Relaxed structures from a DFT study of interstitial H near the interface of amorphous HfO2 on amorphous InGaZn4O7

They can include metastable forms and reference structures, such as a clean host or a free molecule. Learned potentials proposed many of the starting structures, and made any amorphous part.

A periodic cell (Ga11HHf40In11O157Zn44, net moment 1 μB), relaxed in HSE06:
264
Lattice="11 0 0 0 11 0 0 0 26.5684" pbc="T T T"
O 4.396 8.613 0.118
O 10.953 7.112 0.543
O 2.951 6.48 0.646
In 1.478 2.514 0.842
O 6.781 8.965 0.902
O 9.722 9.496 0.878
Zn 0.166 10.787 1.046
Zn 7.347 7.098 1.098
O 6.171 5.544 1.312
Zn 5.908 1.788 1.411
Zn 2.864 8.374 1.415
O 1.297 4.475 1.457
O 1.868 9.969 1.494
O 5.165 10.976 1.506
In 7.991 10.506 1.558
O 10.874 1.585 2.016
Zn 4.423 6.03 1.957
Zn 3.326 0.071 2.162
Zn 10.176 7.918 2.176
O 7.827 1.427 2.282
O 2.632 1.875 2.469
Zn 5.545 9.157 2.483
O 5.407 3.223 2.584
O 8.898 4.116 2.689
Zn 6.919 4.368 2.699
Ga 9.31 2.357 2.76
O 8.437 7.235 2.778
O 4.241 7.818 2.857
Zn 1.483 5.177 3.201
O 3.464 5.434 3.611
O 7.056 9.954 3.565
Zn 0.994 1.853 3.716
In 3.745 3.219 3.728
O 0.122 6.503 3.66
O 10.268 9.168 3.919
O 3.99 10.585 4.014
In 9.049 5.697 4.122
Zn 5.79 0.227 4.39
O 1.738 3.537 4.431
Zn 8.217 8.656 4.401
O 9.969 1.879 4.497
O 7.093 4.882 4.621
Ga 3.649 7.076 4.569
O 2.199 8.35 4.599
Zn 10.143 10.94 4.721
Ga 0.41 7.948 4.774
O 5.021 2.084 5.037
O 1.284 0.31 5.097
Ga 2.743 10.036 5.174
Zn 6.368 3.373 5.497
O 8.284 7.192 5.665
O 5.058 7.401 5.695
Zn 1.049 4.683 5.914
O 10.046 4.959 5.859
Zn 9.573 3.061 6.094
Zn 6.529 6.152 6.081
O 8.912 10.436 6.122
O 2.363 6.079 6.304
O 6.021 10.862 6.381
O 0.08 7.935 6.574
Ga 1.197 1.349 6.652
O 7.776 2.432 6.739
Zn 4.679 1.316 6.769
Zn 5.365 8.995 6.758
Ga 7.692 0.522 6.946
O 0.468 2.989 6.925
O 5.368 4.526 6.895
O 3.312 9.522 6.886
In 9.467 6.57 7.319
O 2.862 1.141 7.411
Zn 10.189 9.57 7.362
Zn 3.71 5.304 7.494
Zn 1.983 7.643 7.565
O 0.141 0.285 7.721
O 7.64 5.539 7.993
In 6.588 3.675 8.426
O 6.348 8.354 8.362
O 5.253 2.035 8.501
Ga 2.672 10.462 8.473
Zn 0.652 3.896 8.72
O 10.682 5.579 8.733
O 9.398 8.397 8.747
O 7.706 0.271 8.753
O 1.479 9.082 8.844
O 2.617 4.153 8.91
O 3.507 6.9 8.862
Zn 3.332 2.361 9.21
Ga 0.262 0.925 9.45
Zn 4.64 8.363 9.476
Zn 5.748 0.546 9.615
In 6.748 6.473 9.613
O 4.201 10.259 9.601
O 2.06 0.776 9.836
O 10.702 2.595 9.812
In 7.709 9.354 9.799
O 5.365 4.911 10.035
In 10.941 8.945 10.282
Zn 8.261 1.365 10.432
O 7.374 3.134 10.401
O 10.132 10.877 10.389
In 3.318 5.52 10.457
Ga 10.281 5.93 10.464
O 8.435 6.128 10.879
O 6.074 8 10.861
O 4.084 2.1 11.041
O 0.517 7.138 11.073
O 6.912 10.993 11.09
Zn 5.576 3.361 11.364
O 8.937 8.874 11.482
In 3.337 10.992 11.535
Zn 8.429 4.278 11.631
O 10.428 4.563 11.712
Zn 10.766 2.634 11.769
O 1.604 9.818 11.934
O 2.311 4.621 12.078
O 3.714 6.939 12.051
Zn 2.054 7.966 12.167
Zn 9.425 10.625 12.237
O 9.081 1.607 12.291
Zn 2.751 2.685 12.391
Zn 8.307 7.398 12.544
Ga 5.17 7.965 12.571
O 4.719 9.753 12.583
Zn 6.373 10.804 12.94
O 1.026 1.841 12.963
Zn 0.557 5.457 13.076
O 5.148 4.028 13.167
O 6.547 7.045 13.418
O 3.724 0.951 13.455
O 8.185 4.112 13.555
Zn 3.481 5.11 13.637
Zn 1.052 10.863 13.687
O 6.538 1.636 13.783
O 1.397 7.126 13.78
Ga 8.268 2.284 13.859
O 9.556 6.664 13.879
O 10.204 9.978 13.875
Zn 6.493 5.102 13.968
Zn 10.747 8.128 14.334
O 7.172 9.61 14.277
O 2.948 3.212 14.385
O 10.935 4.273 14.646
Zn 4.079 10.277 14.607
Hf 4.801 2.254 14.68
O 4.519 8.213 14.717
O 2.193 9.73 14.891
Hf 1.133 2.683 14.973
O 9.306 1.541 15.177
Hf 9.277 5.264 15.344
Hf 2.584 7.726 15.419
Hf 8.742 10.345 15.368
O 3.122 5.771 15.453
Hf 6.51 7.858 15.521
O 0.971 0.848 15.582
O 7.27 5.905 15.603
O 4.77 0.705 16.014
O 5.084 3.783 16.04
O 8.473 8.361 16.101
O 8.189 3.772 16.229
O 0.643 7.972 16.158
O 7.537 0.479 16.542
O 10.239 10.015 16.624
O 1.858 3.252 16.797
Hf 1.303 10.274 16.859
O 5.41 6.591 17.011
O 5.879 9.125 16.994
Hf 3.356 4.642 17.145
H 1.102 5.517 17.148
O 9.813 6.046 17.126
Hf 8.728 2.08 17.221
O 2.904 8.762 17.191
Hf 6.587 4.72 17.365
Hf 10.081 8.058 17.458
Hf 5.848 0.085 17.661
O 10.254 3.52 18.044
O 1.927 0.69 18.077
Hf 4.494 7.938 18.181
O 10.144 1.045 18.299
O 7.239 2.862 18.323
O 3.043 6.25 18.376
Hf 0.903 2.299 18.509
O 4.879 4.261 18.492
O 0.311 9.4 18.643
O 7.678 5.8 18.738
O 8.74 8.666 18.915
O 7.493 0.288 19.004
O 4.738 9.887 18.961
O 5.089 1.488 19.209
O 2.317 3.812 19.19
Hf 9.543 5.089 19.189
O 0.321 6.872 19.347
Hf 9.357 10.606 19.566
O 5.637 7.435 19.839
Hf 4.183 3.228 20.083
Hf 1.848 5.68 20.095
Hf 7.2 1.978 20.311
Hf 7.662 7.69 20.301
O 8.649 3.619 20.367
Hf 1.058 8.763 20.37
O 0.627 1.995 20.514
O 2.393 10.303 20.567
Hf 4.351 10.967 20.553
O 10.937 4.67 20.725
O 2.735 7.566 20.677
O 8.977 1.115 20.845
O 8.983 6.395 20.921
O 5.893 3.408 21.101
O 10.872 10.334 21.051
O 3.324 1.662 21.169
O 3.56 4.971 21.195
O 8.352 9.508 21.283
O 6.154 0.511 21.425
Hf 10.008 2.726 21.567
Hf 4.69 7.385 21.674
Hf 1.577 0.709 21.834
O 4.71 9.442 21.893
O 10.952 7.976 22.062
O 6.71 7.984 22.163
O 1.397 5.921 22.317
Hf 10.221 5.886 22.456
O 5.745 5.882 22.637
O 7.848 2.53 22.661
Hf 6.591 10.037 22.715
Hf 9.886 9.857 22.847
O 10.84 1.151 22.94
O 1.731 3.244 22.965
Hf 6.537 4.065 22.961
O 1.615 9.72 23.004
Hf 2.949 4.668 23.142
O 10.296 3.936 23.188
O 8.276 5.487 23.427
O 3.569 7.268 23.364
Hf 1.542 7.703 23.446
O 4.621 3.478 23.625
O 8.282 10.88 23.553
O 2.366 0.983 23.774
O 8.837 8.266 23.784
Hf 7.112 7.074 24.093
O 5.73 0.589 24.226
Hf 0.537 2.463 24.487
O 10.967 6.723 24.471
O 6.059 8.888 24.496
Hf 7.755 1.504 24.64
O 10.777 9.673 24.741
Hf 4.06 1.877 24.846
Zn 9.137 4.135 24.881
O 2.463 5.669 24.86
O 7.179 3.574 24.954
Hf 1.839 10.428 24.99
O 9.539 2.097 25.098
O 5.599 6.118 25.25
O 2.151 8.41 25.265
Hf 3.908 7.156 25.463
O 2.397 2.898 25.587
Hf 9.856 8.093 25.636
O 3.666 0.019 25.746
O 10.988 4.105 25.726
O 8.197 6.994 25.903
O 0.821 0.88 26.044
Hf 5.561 10.18 26.054
O 7.285 0.384 26.304
Zn 5.907 4.399 26.252
O 5.111 2.599 26.365
Hf 1.09 5.639 26.391

A periodic cell (Ga11HHf40In11O157Zn44, charge -1), relaxed in HSE06:
264
Lattice="11 0 0 0 11 0 0 0 26.5684" pbc="T T T"
O 4.383 8.591 0.125
O 10.94 7.099 0.56
O 2.93 6.459 0.653
In 1.463 2.509 0.831
O 6.757 8.935 0.92
O 9.697 9.478 0.901
Zn 0.13 10.78 1.041
Zn 7.331 7.072 1.103
O 6.152 5.522 1.323
Zn 5.902 1.755 1.415
O 1.268 4.462 1.449
Zn 2.841 8.349 1.43
O 1.85 9.954 1.427
O 5.155 10.944 1.515
In 7.961 10.474 1.585
O 10.855 1.569 2.016
Zn 4.409 6.02 1.968
Zn 3.307 0.046 2.131
Zn 10.146 7.899 2.186
O 7.814 1.399 2.294
O 2.617 1.849 2.444
Zn 5.506 9.114 2.497
O 5.409 3.18 2.596
O 8.882 4.097 2.68
Zn 6.903 4.341 2.7
Ga 9.291 2.338 2.762
O 8.41 7.215 2.785
O 4.188 7.789 2.877
Zn 1.466 5.155 3.19
O 3.45 5.378 3.577
O 7.012 9.925 3.577
Zn 0.977 1.814 3.7
In 3.727 3.183 3.713
O 0.096 6.479 3.663
O 10.228 9.147 3.932
O 3.938 10.579 4.003
In 9.023 5.678 4.12
Zn 5.739 0.186 4.409
O 1.71 3.496 4.402
Zn 8.182 8.649 4.429
O 9.934 1.859 4.5
O 7.078 4.853 4.62
Ga 3.559 6.999 4.612
O 2.151 8.35 4.569
Zn 10.1 10.925 4.729
Ga 0.377 7.926 4.776
O 4.991 2.052 5.036
O 1.235 0.288 5.085
Ga 2.7 10.02 5.167
Zn 6.349 3.336 5.486
O 8.255 7.171 5.667
O 5.016 7.368 5.68
Zn 1.009 4.654 5.862
O 10.01 4.938 5.857
Zn 9.533 3.035 6.098
O 2.352 6.062 6.117
Zn 6.491 6.129 6.064
O 8.848 10.402 6.11
O 5.957 10.823 6.399
Ga 1.154 1.333 6.639
O 0.065 7.922 6.584
O 7.739 2.395 6.739
Zn 4.642 1.307 6.776
Zn 5.268 8.936 6.81
O 0.44 2.983 6.903
O 5.339 4.485 6.861
O 3.233 9.488 6.887
Ga 7.632 0.484 6.956
In 9.43 6.554 7.32
O 2.82 1.105 7.377
Zn 3.679 5.302 7.381
Zn 10.143 9.565 7.354
Zn 1.971 7.69 7.515
O 0.05 0.311 7.699
O 7.595 5.527 7.976
In 6.537 3.673 8.43
O 6.212 8.334 8.423
O 5.197 2.04 8.507
Ga 2.635 10.472 8.497
O 3.44 6.852 8.611
Zn 0.614 3.894 8.694
O 10.655 5.581 8.725
O 9.303 8.398 8.72
O 7.633 0.249 8.765
O 1.405 9.12 8.846
O 2.572 4.144 8.862
Zn 3.281 2.366 9.228
Ga 0.227 0.945 9.433
Zn 5.7 0.547 9.617
In 6.723 6.476 9.598
Zn 4.49 8.312 9.587
O 4.16 10.271 9.621
O 2.023 0.811 9.81
O 10.675 2.616 9.812
In 7.617 9.35 9.846
O 5.315 4.935 10.034
In 10.824 8.952 10.226
In 3.242 5.586 10.338
O 7.35 3.14 10.395
O 10.075 10.915 10.363
Zn 8.22 1.354 10.456
Ga 10.263 5.927 10.464
O 8.426 6.107 10.868
O 6.227 7.979 10.927
O 6.847 0.014 11.12
O 4.048 2.108 11.058
O 0.452 7.182 11.051
O 3.623 7.501 11.222
Zn 5.552 3.379 11.363
O 8.944 8.916 11.482
Zn 8.437 4.272 11.639
In 3.361 10.993 11.591
O 10.462 4.585 11.723
Zn 10.776 2.652 11.772
O 1.569 9.968 11.993
O 2.405 4.744 12.081
Zn 1.995 8.086 12.062
Zn 9.478 10.658 12.245
O 9.088 1.636 12.289
Zn 2.76 2.775 12.391
Zn 8.288 7.427 12.523
Ga 5.09 7.845 12.477
O 4.698 9.664 12.657
O 1.053 1.93 12.989
Zn 6.349 10.742 12.977
Zn 0.621 5.51 13.059
O 5.256 3.913 13.212
H 4.264 6.527 13.292
O 6.572 7.11 13.445
O 3.792 0.949 13.499
O 8.207 4.132 13.567
O 1.474 7.214 13.699
Zn 1.066 10.934 13.738
Zn 3.575 5.106 13.757
O 6.592 1.569 13.857
Ga 8.279 2.3 13.868
Zn 6.5 5.167 13.937
O 9.577 6.703 13.861
O 10.213 10.02 13.894
Zn 10.779 8.16 14.3
O 7.181 9.625 14.346
O 2.994 3.253 14.385
O 10.968 4.338 14.648
Hf 4.859 2.255 14.697
Zn 4.097 10.291 14.682
Hf 1.17 2.761 15.004
O 4.531 8.325 14.987
O 2.184 9.791 14.956
O 9.32 1.57 15.192
Hf 9.289 5.312 15.336
Hf 2.591 7.748 15.421
Hf 8.765 10.37 15.398
Hf 6.529 7.897 15.531
O 0.985 0.93 15.624
O 2.983 5.783 15.604
O 7.274 5.934 15.612
O 4.813 0.719 16.073
O 5.088 3.802 16.081
O 0.637 7.956 16.124
O 8.514 8.377 16.118
O 8.214 3.813 16.249
O 7.588 0.488 16.61
O 10.275 10.037 16.638
O 1.859 3.327 16.839
Hf 1.321 10.302 16.882
O 9.822 6.048 17.141
O 5.392 6.541 17.057
O 5.982 9.101 17.112
Hf 8.766 2.119 17.222
Hf 3.39 4.663 17.222
O 2.864 8.749 17.248
Hf 6.598 4.739 17.373
Hf 10.108 8.058 17.45
Hf 5.881 0.074 17.702
O 1.954 0.713 18.106
O 10.27 3.534 18.075
Hf 4.497 7.947 18.174
O 10.149 1.053 18.324
O 7.263 2.847 18.336
Hf 0.918 2.312 18.527
O 3.027 6.242 18.468
O 4.923 4.26 18.556
O 0.337 9.388 18.649
O 7.689 5.831 18.772
O 8.776 8.652 18.94
O 4.697 9.899 18.97
O 7.48 0.246 19.073
O 2.336 3.801 19.237
Hf 9.565 5.113 19.203
O 5.112 1.488 19.255
O 0.315 6.84 19.371
Hf 9.359 10.604 19.578
O 5.614 7.437 19.853
Hf 4.2 3.217 20.117
Hf 1.849 5.668 20.144
Hf 7.207 1.971 20.325
Hf 7.659 7.663 20.284
O 8.652 3.624 20.389
Hf 1.054 8.755 20.384
O 0.631 1.985 20.529
O 2.393 10.292 20.608
Hf 4.354 10.955 20.581
O 10.936 4.659 20.752
O 2.695 7.552 20.782
O 8.983 1.113 20.863
O 8.979 6.389 20.953
O 5.906 3.395 21.138
O 10.868 10.318 21.063
O 3.333 1.648 21.201
O 3.569 4.961 21.249
O 8.351 9.498 21.308
O 6.158 0.502 21.459
Hf 10.013 2.727 21.572
Hf 4.694 7.355 21.693
Hf 1.577 0.708 21.857
O 4.722 9.418 21.905
O 10.955 7.951 22.075
O 6.718 7.953 22.163
O 1.388 5.875 22.362
Hf 10.211 5.875 22.486
O 7.852 2.513 22.695
O 5.759 5.865 22.669
Hf 6.616 10.005 22.705
O 1.71 3.179 22.944
Hf 9.899 9.838 22.864
O 10.83 1.126 22.958
Hf 6.537 4.042 22.993
O 1.573 9.706 23.037
O 10.294 3.916 23.21
Hf 2.923 4.606 23.169
O 3.59 7.272 23.397
Hf 1.563 7.68 23.438
O 8.278 5.46 23.461
O 4.615 3.451 23.644
O 8.287 10.852 23.578
O 2.367 0.945 23.8
O 8.85 8.232 23.789
Hf 7.11 7.055 24.101
O 5.724 0.58 24.254
Hf 0.517 2.438 24.495
O 10.977 6.712 24.491
O 6.08 8.875 24.503
Hf 7.75 1.475 24.654
O 10.751 9.68 24.786
Hf 4.057 1.843 24.859
Zn 9.125 4.11 24.901
O 2.465 5.643 24.867
O 7.167 3.545 24.987
Hf 1.824 10.399 25.025
O 9.53 2.077 25.127
O 5.6 6.101 25.271
O 2.133 8.378 25.273
Hf 3.902 7.128 25.479
O 2.385 2.893 25.567
Hf 9.852 8.078 25.648
O 10.978 4.09 25.734
O 3.66 10.995 25.768
O 8.191 6.983 25.917
O 0.811 0.878 26.055
Hf 5.556 10.154 26.061
O 7.274 0.36 26.325
Zn 5.887 4.373 26.269
O 5.08 2.581 26.389
Hf 1.075 5.635 26.385
